Relaxed structures: P63/mmc Ti(10-10) on Pnnm NiSb2(101)

6 cells of Ti(10-10) on 2 of NiSb2(101), with [0001] along [1-1-1]; the film is strained by +2.8% and −3.1% in the plane and −0.4% along its normal. The learned potential PET-MAD placed the film on the substrate, for up to three pairs of terminations. DFT then relaxed up to 6 Å on each side of the interface, with the rest of the substrate held and the rest of the film rigid, and the same atoms of each slab alone.

The interface (Ni16Sb32Ti60), relaxed in r2SCAN+rVV10:
108
Lattice="6.2945 6.4464 0 -6.2945 6.4464 0 0 0 35.84" pbc="T T F"
Sb 0.939 2.286 6.521
Sb -4.085 5.511 6.529
Sb 2.21 5.511 6.529
Sb 0.939 8.732 6.521
Ni 0.052 0.081 7.314
Ni -3.2 3.307 7.318
Ni 3.094 3.307 7.318
Ni 0.052 6.528 7.314
Sb -0.86 4.196 7.7
Sb -2.284 7.424 7.699
Sb 4.01 7.424 7.699
Sb -0.86 10.643 7.7
Sb 2.241 3.59 9.595
Sb -5.391 6.813 9.592
Sb 0.903 6.813 9.592
Sb 2.241 10.037 9.595
Ni -0.02 4.512 10.183
Ni -3.13 7.738 10.182
Ni 3.165 7.738 10.182
Ni -0.02 10.959 10.183
Sb -0.889 2.211 10.875
Sb -2.261 5.435 10.874
Sb 4.034 5.435 10.874
Sb -0.889 8.658 10.875
Sb 0.872 4.64 12.568
Sb -3.967 7.896 12.638
Sb 2.313 7.929 12.632
Sb 0.907 11.07 12.633
Ni 3.18 5.553 13.201
Ni -0.005 8.774 13.189
Ni 0.035 2.346 13.275
Ni -3.11 5.564 13.3
Sb 5.441 6.498 13.848
Sb -0.847 6.531 13.87
Sb -2.206 3.261 14.02
Sb -2.191 9.727 14.012
Sb 2.241 5.704 15.479
Sb -3.953 5.619 15.771
Sb 0.972 2.508 15.922
Ni 0.035 0.221 16.207
Ni 0.09 6.802 16.165
Ni -2.783 3.407 16.527
Ni 3.211 3.533 16.468
Sb 4.017 7.422 16.914
Sb 1.205 8.948 16.895
Sb -0.583 4.666 17.108
Sb -2.349 7.652 17.075
Sb -0.819 11.015 17.076
Ti 2.172 5.614 18.324
Ti -5.072 6.592 18.438
Ti -0.8 2.39 18.673
Ti -2.971 4.62 18.703
Ti -0.131 7.329 18.759
Ti 1.785 2.881 18.87
Ti -2.049 9.662 19.064
Ti 2.666 8.277 19.321
Ti 4.796 6.136 19.5
Ti 0.647 10.267 19.484
Ti -0.215 4.83 19.812
Ti -2.692 7.133 19.812
Ti 0.315 1.314 20.977
Ti -2.056 3.316 21.14
Ti 3.028 4.502 21.067
Ti -4.182 5.526 21.242
Ti 1.258 6.622 21.222
Ti -0.821 8.659 21.268
Ti -0.54 11.442 21.9
Ti -1.455 6.004 21.997
Ti 3.911 7.121 21.975
Ti 0.551 3.921 22.118
Ti -3.476 8.22 22.059
Ti 1.704 9.313 22.062
Ti -0.924 2.295 23.76
Ti -3.022 4.444 23.76
Ti 2.223 5.518 23.76
Ti -5.121 6.592 23.76
Ti 0.125 7.667 23.76
Ti -1.973 9.816 23.76
Ti 1.698 2.837 24.54
Ti -0.4 4.985 24.54
Ti 4.845 6.06 24.54
Ti -2.498 7.134 24.54
Ti 2.747 8.209 24.54
Ti 0.649 10.357 24.54
Ti 0.125 1.217 26.278
Ti -1.973 3.366 26.278
Ti 3.272 4.44 26.278
Ti -4.072 5.515 26.278
Ti 1.174 6.589 26.278
Ti -0.924 8.738 26.278
Ti 0.647 3.906 27.028
Ti -1.451 6.054 27.028
Ti 3.795 7.129 27.028
Ti -3.549 8.203 27.028
Ti 1.696 9.278 27.028
Ti -0.402 11.427 27.028
Ti -0.924 2.288 28.676
Ti -3.022 4.437 28.676
Ti 2.224 5.512 28.676
Ti -5.12 6.586 28.676
Ti 0.125 7.661 28.676
Ti -1.973 9.809 28.676
Ti 1.696 2.827 29.437
Ti -0.402 4.976 29.437
Ti 4.843 6.05 29.437
Ti -2.5 7.125 29.437
Ti 2.745 8.199 29.437
Ti 0.647 10.348 29.437

The strained slab of P63/mmc Ti(10-10) alone (Ti60), relaxed in r2SCAN+rVV10:
60
Lattice="6.2945 6.4464 0 -6.2945 6.4464 0 0 0 24" pbc="T T F"
Ti -0.903 2.29 6.605
Ti -3.009 4.452 6.606
Ti 2.239 5.517 6.608
Ti -5.1 6.582 6.608
Ti 0.148 7.656 6.606
Ti -1.957 9.82 6.605
Ti 1.714 2.833 7.402
Ti -0.386 4.981 7.405
Ti 4.861 6.057 7.405
Ti -2.481 7.134 7.403
Ti 2.764 8.207 7.402
Ti 0.663 10.352 7.404
Ti 0.15 1.212 9.083
Ti -1.948 3.359 9.084
Ti 3.299 4.433 9.083
Ti -4.045 5.508 9.082
Ti 1.2 6.584 9.082
Ti -0.899 8.731 9.084
Ti 0.671 3.902 9.864
Ti -1.427 6.049 9.864
Ti 3.819 7.124 9.864
Ti -3.525 8.198 9.865
Ti 1.72 9.273 9.864
Ti -0.377 11.422 9.864
Ti -0.9 2.287 11.608
Ti -2.998 4.436 11.608
Ti 2.247 5.51 11.608
Ti -5.096 6.585 11.608
Ti 0.149 7.659 11.608
Ti -1.949 9.808 11.608
Ti 1.722 2.829 12.387
Ti -0.376 4.978 12.387
Ti 4.87 6.052 12.387
Ti -2.474 7.127 12.387
Ti 2.771 8.201 12.387
Ti 0.673 10.35 12.387
Ti 0.149 1.21 14.126
Ti -1.949 3.358 14.126
Ti 3.296 4.433 14.126
Ti -4.048 5.507 14.126
Ti 1.198 6.581 14.126
Ti -0.9 8.73 14.126
Ti 0.671 3.898 14.876
Ti -1.427 6.047 14.876
Ti 3.819 7.121 14.876
Ti -3.525 8.196 14.876
Ti 1.72 9.27 14.876
Ti -0.378 11.419 14.876
Ti -0.9 2.281 16.524
Ti -2.998 4.43 16.524
Ti 2.248 5.504 16.524
Ti -5.096 6.579 16.524
Ti 0.149 7.653 16.524
Ti -1.949 9.802 16.524
Ti 1.72 2.82 17.285
Ti -0.378 4.968 17.285
Ti 4.867 6.043 17.285
Ti -2.476 7.117 17.285
Ti 2.769 8.192 17.285
Ti 0.671 10.34 17.285
